Relaxed surfaces of LaTi3Bi4 (Fmmm)

Miller indices refer to the conventional cell with roughly a = 5.9 Å, b = 10.3 Å, c = 25.3 Å. A slab's termination, or an adsorbate's site, needn't be the most stable one. Unless it was free, the lattice is the bulk crystal's, which may come from another functional.

A (001) slab (8 Bi, 2 La and 6 Ti atoms), relaxed in r2SCAN+rVV10:
16
Lattice="5.9449 0 0 2.9725 5.1706 0 0 0 25.5326" pbc="T T F"
La 0 0 7.86
Bi 2.972 1.722 8.081
Bi 5.945 3.449 8.081
Ti 2.972 0 10.419
Ti 1.486 2.585 10.419
Ti 4.459 2.585 10.419
Bi 0 0 11.047
Bi 2.972 1.723 12.766
Bi 5.945 3.448 12.766
Bi 0 0 14.486
Ti 2.972 0 15.113
Ti 1.486 2.585 15.114
Ti 4.459 2.585 15.114
Bi 2.972 1.722 17.451
Bi 5.945 3.449 17.451
La 0 0 17.673

A (111) slab (24 Bi, 6 La and 18 Ti atoms), relaxed in r2SCAN+rVV10:
48
Lattice="5.9641 0 0 1.4814 12.9031 0 0 0 30.1135" pbc="T T F"
Bi 2.987 2.882 7.809
Ti 5.964 3.112 8.171
Bi 1.482 9.031 8.327
La 2.995 5.976 8.57
Bi 5.934 0.53 8.882
Bi 4.447 8.724 9.73
Ti 2.869 11.09 9.817
Ti 6.038 11.055 9.793
Bi 6.002 5.309 9.899
Ti 1.444 2.723 10.429
Ti 4.485 2.782 10.456
Bi 2.995 0.324 10.711
La 1.508 8.04 11.587
Bi 2.929 4.887 11.719
Ti 4.453 10.556 12.111
Bi 1.472 11.217 12.307
Bi 5.962 1.673 12.829
Ti 2.984 2.289 12.954
Bi 4.514 7.966 13.328
La 5.947 4.866 13.471
Bi 4.45 12.562 14.157
Ti 2.99 10.072 14.653
Ti 5.955 10.126 14.661
Bi 1.462 7.651 14.985
Bi 3.021 4.222 15.129
Ti 4.492 1.748 15.453
Ti 1.493 1.802 15.46
Bi 1.514 12.215 15.957
La 4.499 7.007 16.643
Bi 5.933 3.908 16.785
Ti 1.499 9.584 17.159
Bi 4.484 10.201 17.285
Bi 3.011 0.657 17.806
Ti 5.993 1.318 18.003
Bi 1.553 6.987 18.395
La 2.974 3.834 18.526
Bi 1.488 11.55 19.403
Ti 5.962 9.091 19.657
Ti 3.038 9.151 19.685
Bi 4.445 6.565 20.214
Ti 1.614 0.784 20.296
Ti 4.409 0.819 20.321
Bi 6 3.15 20.384
Bi 4.512 11.344 21.231
La 1.487 5.898 21.543
Bi 3.001 2.843 21.786
Ti 4.483 8.762 21.942
Bi 1.496 8.992 22.304

A (131) slab (32 Bi, 8 La and 24 Ti atoms), relaxed in r2SCAN+rVV10:
64
Lattice="10.308 0 0 2.5714 12.7307 0 0 0 28.0372" pbc="T T F"
Ti 10.4 10.567 8.248
Bi 5.904 8.496 8.68
Ti 2.398 2.297 8.752
Bi 9.57 8.046 8.845
Bi 6.838 0.165 9.196
La 2.774 7.8 9.178
Bi 6.032 12.636 9.271
Ti 7.796 10.344 9.445
Bi 2.57 10.997 9.506
Bi 3.337 4.616 9.775
Bi 10.272 1.719 9.927
Ti 5.106 2.321 9.992
Bi 6.908 4.552 10.04
La 10.279 4.94 10.281
Ti 5.148 10.246 10.813
Ti 10.306 10.302 10.835
Ti 7.708 2.069 11.312
Ti 2.57 2.127 11.369
La 7.666 7.456 11.733
Bi 11.142 7.746 11.931
Bi 4.315 7.756 12.045
Ti 2.581 10.042 12.33
Bi 7.727 10.663 12.332
Bi 4.306 12.388 12.526
Bi 11.147 12.381 12.575
Bi 5.17 1.355 12.72
Ti 10.295 1.998 12.89
Bi 8.545 4.323 13.013
La 5.128 4.601 13.003
Bi 1.724 4.299 13.138
Ti 10.321 9.812 13.756
Ti 5.167 9.909 13.757
Ti 2.592 1.774 14.28
Ti 7.746 1.871 14.281
Bi 6.035 7.384 14.899
La 2.63 7.082 15.035
Bi 9.521 7.36 15.025
Ti 7.772 9.685 15.147
Bi 2.588 10.328 15.318
Bi 6.024 12.026 15.511
Bi 9.491 12.032 15.462
Bi 10.34 1.02 15.705
Ti 5.177 1.641 15.707
Bi 3.444 3.926 15.992
Bi 6.924 3.937 16.106
La 10.401 4.227 16.304
Ti 5.189 9.556 16.668
Ti 10.359 9.614 16.725
Ti 2.611 1.437 17.225
Ti 7.76 1.381 17.203
La 7.787 6.743 17.756
Bi 11.159 7.131 17.997
Ti 2.652 9.362 18.045
Bi 7.795 9.964 18.11
Bi 4.422 7.067 18.262
Bi 5.189 0.685 18.531
Ti 10.27 1.339 18.592
Bi 11.229 11.518 18.841
Bi 4.298 11.777 18.767
La 4.985 3.883 18.859
Bi 8.497 3.637 19.192
Ti 5.361 9.386 19.285
Bi 1.855 3.187 19.357
Ti 7.666 1.115 19.79

A (115) slab (24 Bi, 6 La and 18 Ti atoms), relaxed in r2SCAN+rVV10:
48
Lattice="5.9641 0 0 1.4431 18.0518 0 0 0 28.3488" pbc="T T F"
Bi 4.431 16.325 7.676
La 1.478 14.885 8.812
Ti 1.426 0.068 9.187
Ti 4.544 0.058 9.171
Bi 5.898 2.569 9.684
Bi 4.476 13.626 10.136
Bi 2.896 4.764 10.152
Ti 5.878 5.193 10.597
Bi 5.703 8.032 10.763
Ti 4.442 16.412 10.75
Bi 2.98 1.277 11.214
Bi 1.541 12.398 11.273
Bi 1.453 16.875 11.317
La 2.841 7.168 12.227
La 4.62 10.89 12.168
Ti 1.39 3.412 12.283
Ti 4.444 3.481 12.353
Ti 2.967 14.574 12.49
Ti 5.955 14.568 12.484
Bi 5.931 5.714 13.421
Bi 4.432 16.862 13.571
Bi 5.935 1.273 13.736
Bi 1.59 9.879 13.771
Ti 2.95 1.639 14.161
Ti 1.495 12.734 14.188
Bi 2.854 4.494 14.577
Bi 4.474 13.1 14.613
Bi 1.455 15.563 14.777
Bi 4.478 8.66 14.928
Ti 2.921 17.851 15.858
Ti 5.897 17.857 15.865
Ti 5.965 10.892 15.996
La 1.604 7.205 16.122
Ti 3.054 10.961 16.065
La 5.789 3.483 16.181
Bi 4.434 15.549 17.032
Bi 2.904 1.975 17.076
Bi 1.464 13.096 17.135
Bi 4.705 6.342 17.586
Ti 1.445 16.012 17.599
Ti 4.531 9.18 17.751
Bi 5.932 0.747 18.213
Bi 1.548 9.609 18.197
Bi 4.51 11.804 18.665
Ti 3.018 14.305 19.161
Ti 5.865 14.315 19.178
La 4.409 17.54 19.537
Bi 1.457 16.1 20.672

A (011) slab (24 Bi, 6 La and 18 Ti atoms), relaxed in r2SCAN+rVV10:
48
Lattice="5.9449 0 0 0 13.6596 0 0 0 29.5638" pbc="T T F"
Bi 0 2.985 7.886
Bi 2.972 6.2 8.383
Ti 0 5.798 8.591
Bi 2.972 13.314 8.775
Bi 0 8.538 8.908
La 2.972 3.161 9.39
Ti 1.417 11.053 9.397
Ti 4.528 11.053 9.397
La 0 0.577 10.351
Bi 2.972 9.071 10.711
Bi 0 4.044 10.89
Ti 1.452 6.606 10.886
Ti 4.493 6.606 10.886
Ti 2.972 11.896 11.535
Bi 0 11.336 11.858
Bi 2.972 1.03 12.117
Bi 2.972 4.797 12.579
Bi 0 8.156 13.032
Ti 2.972 7.624 13.27
Bi 0 1.739 13.836
Ti 1.477 12.93 13.92
Ti 4.468 12.93 13.92
Bi 2.972 10.399 13.977
La 0 5.186 14.344
La 2.972 2.601 15.219
Ti 1.495 8.517 15.644
Ti 4.45 8.517 15.644
Bi 0 11.048 15.587
Bi 2.972 6.049 15.728
Ti 0 0.164 16.293
Bi 2.972 13.291 16.532
Bi 0 2.991 16.985
Bi 0 6.757 17.446
Bi 2.972 10.111 17.706
Ti 0 9.551 18.029
Ti 1.52 1.182 18.678
Ti 4.424 1.182 18.678
Bi 2.972 3.744 18.674
Bi 0 12.376 18.853
La 2.972 7.211 19.213
La 0 4.626 20.173
Ti 1.555 10.394 20.167
Ti 4.39 10.394 20.167
Bi 2.972 12.91 20.655
Bi 0 8.133 20.789
Ti 2.972 1.99 20.973
Bi 0 1.587 21.18
Bi 2.972 4.802 21.677

A (112) slab (40 Bi, 10 La and 30 Ti atoms), relaxed in r2SCAN+rVV10:
80
Lattice="5.9641 0 0 -0.0384 27.3065 0 0 0 28.6786" pbc="T T F"
Bi 5.917 21.678 7.835
Ti 2.946 21.595 8.215
Bi 5.884 1.683 8.378
Bi 2.947 24.283 8.431
Ti 1.468 26.736 8.991
Ti 4.36 26.723 8.985
La 5.916 18.776 9.179
Bi 1.459 15.663 9.513
Bi 1.703 5.874 9.676
La 2.836 2.688 9.921
Bi 4.54 9.151 10.315
Bi 2.917 19.714 10.301
Bi 5.91 24.757 10.311
Ti 4.428 22.301 10.404
Ti 1.504 22.354 10.364
Ti 1.551 8.598 10.567
Bi 1.544 11.374 10.848
Bi 4.467 16.23 10.823
Ti 0.001 0.292 11.136
Ti 2.887 13.939 11.324
La 4.582 6.12 11.352
Ti 0.079 13.903 11.35
Bi 2.938 27.057 11.417
Bi 5.907 3.067 11.798
Bi 0.032 20.443 12.049
La 1.426 17.297 12.467
Bi 2.956 23.799 12.556
Bi 4.456 12.005 12.669
Ti 0.055 9.549 12.793
Ti 3.005 9.478 12.815
Ti -0.024 23.189 12.81
Bi 1.499 6.998 12.932
Bi 3.012 3.671 13.337
Ti 1.489 1.248 13.505
Ti 4.483 1.188 13.533
Ti 4.451 14.88 13.518
Bi -0.007 26.003 13.515
Bi 1.472 14.311 13.808
La 2.992 20.777 13.757
Bi 4.365 17.685 14.183
Bi 4.562 7.676 14.495
La 5.935 4.584 14.922
Bi 1.491 11.05 14.871
Ti 4.444 24.173 15.146
Ti 4.476 10.48 15.161
Ti 1.474 24.113 15.174
Bi 2.932 26.665 15.164
Bi 5.915 21.69 15.342
Bi 1.464 18.363 15.747
Ti 2.987 2.172 15.868
Ti 2.907 15.812 15.886
Ti 5.922 15.883 15.864
Bi 4.471 13.356 16.01
Bi 0.007 1.562 16.123
La 1.536 8.064 16.211
Bi 2.931 4.918 16.629
Bi 3.02 22.294 16.881
Ti 2.884 11.458 17.329
La 4.345 19.241 17.327
Bi -0.014 25.611 17.262
Ti 0.076 11.422 17.354
Ti 2.962 25.069 17.543
Bi 1.419 13.987 17.83
Bi 4.46 9.131 17.856
Ti 1.411 16.763 18.111
Ti 1.458 3.007 18.314
Ti 4.499 3.06 18.274
Bi 3.017 0.604 18.367
Bi 0.046 5.647 18.377
Bi 4.387 16.21 18.363
La 0.127 22.673 18.758
Bi 1.26 19.487 19.003
Bi 1.504 9.698 19.166
La 3.011 6.585 19.499
Ti 1.456 25.931 19.687
Ti 4.529 25.945 19.693
Bi 0.016 1.078 20.248
Bi 3.043 23.678 20.301
Ti 0.017 3.766 20.464
Bi 3.01 3.683 20.844

A (013) slab (32 Bi, 8 La and 24 Ti atoms), relaxed in r2SCAN+rVV10:
64
Lattice="5.9449 0 0 0 20.0117 0 0 0 31.5168" pbc="T T F"
Bi 0 17.404 7.676
La 2.972 18.87 8.71
Ti 1.56 15.757 9.325
Ti 4.385 15.757 9.325
Bi 0 0.263 9.936
Bi 2.972 13.318 10.066
Bi 0 11.069 10.694
Ti 0 17.54 10.776
Bi 2.972 1.552 10.959
Ti 2.972 10.772 11.085
Bi 0 14.653 11.439
Bi 2.972 17.122 11.389
Bi 2.972 7.933 11.743
La 0 3.079 11.845
Ti 1.487 19.509 12.356
Ti 4.458 19.509 12.356
Ti 1.519 12.576 12.755
Ti 4.426 12.576 12.755
La 0 8.874 12.984
Bi 2.972 4.219 13.114
Bi 0 17.336 13.644
Ti 2.972 1.439 13.893
Bi 2.972 10.338 13.933
Bi 2.972 14.932 13.918
Bi 0 5.592 14.216
Bi 0 1.096 14.386
Ti 0 14.587 14.401
Bi 2.972 18.676 14.72
La 2.972 7.083 15.043
Bi 0 11.77 15.103
Ti 1.482 3.462 15.5
Ti 4.463 3.462 15.5
Ti 1.482 16.549 16.017
Ti 4.463 16.549 16.017
Bi 0 8.242 16.414
La 2.972 12.929 16.474
Bi 2.972 1.335 16.797
Ti 0 5.424 17.116
Bi 0 18.916 17.131
Bi 0 14.419 17.301
Bi 2.972 5.08 17.599
Bi 2.972 9.674 17.584
Ti 2.972 18.573 17.624
Bi 0 2.676 17.873
Bi 2.972 15.792 18.403
La 0 11.137 18.533
Ti 1.519 7.436 18.761
Ti 4.426 7.436 18.761
Ti 1.487 0.502 19.16
Ti 4.458 0.502 19.16
La 0 16.932 19.672
Bi 2.972 12.079 19.774
Bi 2.972 2.889 20.128
Bi 0 5.358 20.078
Ti 2.972 9.24 20.432
Bi 2.972 18.46 20.558
Ti 0 2.472 20.741
Bi 0 8.943 20.823
Bi 2.972 6.694 21.451
Bi 0 19.749 21.581
Ti 1.56 4.255 22.191
Ti 4.385 4.255 22.191
La 2.972 1.142 22.807
Bi 0 2.608 23.84

A (100) slab (32 Bi, 8 La and 24 Ti atoms), relaxed in r2SCAN+rVV10:
64
Lattice="10.3413 0 0 5.1706 12.6431 0 0 0 27.5298" pbc="T T F"
Ti 2.448 2.282 8.246
Ti 13.064 10.361 8.246
Bi 6.936 0.112 8.98
Bi 8.576 12.531 8.98
Bi 6.886 4.461 9.113
Bi 3.426 4.657 9.085
Bi 12.086 7.986 9.085
Bi 8.626 8.182 9.113
Bi 10.32 1.818 9.426
La 10.222 5.083 9.357
La 5.29 7.56 9.357
Bi 5.192 10.825 9.426
Ti 5.143 2.273 9.47
Ti 10.369 10.37 9.47
Ti 2.583 2.318 10.847
Ti 7.76 2.325 10.812
Ti 7.752 10.318 10.812
Ti 12.929 10.325 10.847
Bi 11.996 4.687 12.242
La 5.165 4.961 12.207
La 10.346 7.682 12.207
Bi 3.516 7.956 12.242
Bi 1.768 0 12.285
Bi 8.573 0 12.285
Bi 5.185 1.714 12.282
Ti 10.327 2.299 12.345
Bi 8.653 4.679 12.266
Bi 6.859 7.964 12.266
Ti 5.185 10.344 12.345
Bi 10.327 10.929 12.282
Ti 2.576 2.397 13.758
Ti 7.746 2.397 13.772
Ti 7.765 10.246 13.772
Ti 12.936 10.246 13.758
Bi 3.403 0 15.244
Bi 6.939 0 15.244
Bi 10.355 1.714 15.248
Ti 5.156 2.299 15.184
Ti 10.356 10.344 15.184
Bi 5.157 10.929 15.248
Bi 3.483 4.679 15.264
Bi 6.825 4.687 15.288
La 10.336 4.961 15.323
La 5.176 7.682 15.323
Bi 8.687 7.956 15.288
Bi 12.029 7.964 15.264
Ti 2.589 2.325 16.718
Ti 7.753 2.318 16.682
Ti 7.759 10.325 16.682
Ti 12.923 10.318 16.718
Bi 5.149 1.818 18.104
Ti 10.314 2.273 18.06
Ti 5.198 10.37 18.06
Bi 10.363 10.825 18.104
La 5.051 5.083 18.173
La 10.461 7.56 18.173
Bi 12.057 4.461 18.416
Bi 8.597 4.657 18.445
Bi 6.915 7.986 18.445
Bi 3.455 8.182 18.416
Bi 1.766 0.112 18.55
Bi 13.746 12.531 18.55
Ti 7.619 2.282 19.284
Ti 7.893 10.361 19.284
